Relaxed surfaces of S3Cd2Pb3F4 (C2)

Miller indices refer to the conventional cell with roughly a = 5.8 Å, b = 5.8 Å, c = 15.1 Å, beta = 92.6°. A slab's termination, or an adsorbate's site, needn't be the most stable one. Unless it was free, the lattice is the bulk crystal's, which may come from another functional.

A (102) slab (10 Cd, 20 F, 15 Pb and 15 S atoms), relaxed in r2SCAN:
60
Lattice="5.8191 0 0 0 19.4824 0 0 0 24.1068" pbc="T T F"
F 1.735 1.619 7.386
Pb 0.494 3.488 7.45
S 3.018 9.041 7.391
S 2.737 13.281 7.377
F 4.774 1.57 7.452
Pb 0.281 18.918 7.546
F 1.641 16.747 7.734
Cd 1.717 11.066 7.795
Pb 0.467 14.758 7.886
F 4.763 17.002 7.876
S 3.008 4.804 7.961
Cd 1.963 7.015 8.279
Pb 3.325 1.724 9.312
F 1.663 19.131 9.387
F 4.639 19.211 9.399
S 5.726 11.538 9.508
Cd 4.313 9.394 9.558
Pb 3.21 17.079 9.638
S 0.012 7.327 9.844
F 1.569 14.986 9.933
F 4.531 14.932 10.024
S 0.048 3.112 10.106
Cd 4.418 5.212 10.063
Pb 3.255 12.992 10.121
S 2.917 9.776 11.705
F 4.695 17.355 11.715
F 1.64 17.409 11.792
Pb 0.378 19.34 11.783
Cd 1.526 7.671 11.892
S 2.897 5.531 12.053
Pb 0.222 15.272 12.053
Cd 1.526 3.391 12.215
Pb 0.378 11.204 12.324
F 1.64 13.134 12.314
S 2.917 1.286 12.402
F 4.695 13.189 12.392
Cd 4.418 5.85 14.044
S 0.048 7.949 14.001
Pb 3.255 17.552 13.986
F 4.531 15.612 14.082
F 1.569 15.557 14.174
S 0.012 3.735 14.263
Cd 4.313 1.668 14.549
Pb 3.21 13.465 14.468
S 5.726 19.006 14.599
F 4.639 11.333 14.708
F 1.663 11.413 14.72
Pb 3.325 9.337 14.795
Cd 1.963 4.046 15.827
S 3.008 6.257 16.146
F 4.763 13.542 16.231
Pb 0.467 15.786 16.221
Cd 1.717 19.478 16.312
F 1.641 13.797 16.373
Pb 0.281 11.626 16.56
S 3.018 2.021 16.716
Pb 0.494 7.574 16.657
F 1.735 9.443 16.721
F 4.774 9.492 16.655
S 2.737 17.263 16.73

A (001) slab (2 Cd, 4 F, 3 Pb and 3 S atoms), relaxed in r2SCAN with the first 5 atoms held:
12
Lattice="4.115 0 0 0.0005 4.115 0 0 0 29.4521" pbc="T T F"
Pb 0.007 0.659 11.702
S 2.062 2.086 13.177
Cd 2.065 0.037 14.735
S 0.007 4.108 16.221
Cd 4.078 2.05 17.708
F 0.072 4.044 8.035
Pb 1.865 2.843 8.683
F 2.065 0.437 10.151
F 0.086 2.434 10.246
S 2.026 1.952 19.189
Pb 2.031 3.844 21.095
F 4.09 2.832 21.582

A (11-1) slab (6 Cd, 12 F, 9 Pb and 9 S atoms), relaxed in r2SCAN with the first 12 atoms held:
36
Lattice="4.115 0 0 -0.4971 15.5014 0 0 0 25.7216" pbc="T T F"
F -0.024 10.088 11.211
Cd 2.05 2.397 11.412
Pb 2.044 8.656 11.567
S -0.006 0.962 11.802
F -0.004 7.208 12.029
Pb 0.162 12.069 12.856
S 2.054 4.394 13.058
F 1.932 10.608 13.205
F 2.056 7.705 13.922
Pb -0.006 6.161 14.101
Cd -0.459 15.498 14.15
S 1.589 13.983 14.51
F -0.052 9.107 7.547
Pb 2.004 7.724 7.62
S -0.312 15.432 7.707
F -0.02 6.324 8.012
Cd 2.252 1.248 8.071
S 2.065 3.505 9.088
Pb -0.03 11.069 9.05
F 1.959 9.683 9.155
F 2.051 6.923 9.734
Pb -0.012 5.187 10.07
Cd -0.293 14.564 10.091
S 1.765 12.949 10.383
F 0.005 11.125 15.067
Cd 1.997 3.381 15.436
Pb 2.095 9.559 15.74
S 4.052 1.932 15.782
F 0.02 8.198 15.995
S 2.079 5.534 16.689
Pb 0.365 12.935 16.877
F 2.097 11.599 17.209
F 2.065 8.469 17.835
Cd 3.877 0.565 17.87
Pb 0.063 6.943 17.944
S 1.341 14.99 18.638

A (025) slab (10 Cd, 20 F, 15 Pb and 15 S atoms), relaxed in r2SCAN with the first 24 atoms held:
60
Lattice="5.8198 0 0 2.2062 20.9486 0 0 0 23.6931" pbc="T T F"
Pb 2.439 13.674 10.049
Pb 0.471 1.109 10.053
Pb 2.558 17.776 10.144
F 3.997 19.848 10.121
F 7.009 15.625 10.19
F 4.029 15.705 10.166
F 6.837 19.827 10.203
S 2.933 1.862 11.397
Cd 4.397 3.996 11.429
S 2.91 6.055 11.437
Cd 4.333 8.156 11.4
S 2.887 10.284 11.438
Pb 5.349 11.654 12.143
Pb 5.587 20.037 12.147
Pb 5.468 15.756 12.238
F 6.907 17.828 12.215
F 4.099 13.604 12.284
F 6.939 13.685 12.26
F 3.927 17.807 12.296
Cd 1.487 1.976 13.523
S 5.82 4.034 13.53
Cd 1.423 6.135 13.494
S 5.797 8.264 13.531
S 2.229 20.79 13.491
S 2.875 9.817 7.1
S 2.796 5.563 7.25
S 3.084 14.157 7.345
Pb 3.788 2.962 7.477
Cd 4.064 11.891 7.611
Cd 3.955 7.674 7.757
F 4.973 0.65 8.07
Pb 5.244 15.659 8.082
F 4.145 17.633 8.173
F 6.869 18.022 8.228
Pb 5.536 19.856 8.204
F 2.154 1.489 8.366
Cd 1.513 10.04 9.227
S 5.654 3.758 9.292
Cd 1.426 5.775 9.323
S 5.856 7.937 9.382
S 5.881 12.166 9.365
Pb 2.749 18.186 14.288
Pb 2.47 9.57 14.406
Pb 2.561 13.695 14.393
F 4.079 15.749 14.447
F 6.856 15.676 14.419
F 4.123 11.604 14.531
F 6.954 11.576 14.548
Cd 3.843 4.144 15.097
Cd 3.972 0.056 15.282
S 5.35 18.702 15.336
S 2.84 6.351 15.602
S 2.712 2.081 15.782
Pb 5.33 7.648 16.143
Pb 5.505 15.721 16.237
F 1.039 9.578 16.322
F 6.85 13.747 16.308
F 4.148 13.796 16.302
F 4.102 9.526 16.385
Pb 5.491 11.636 16.389
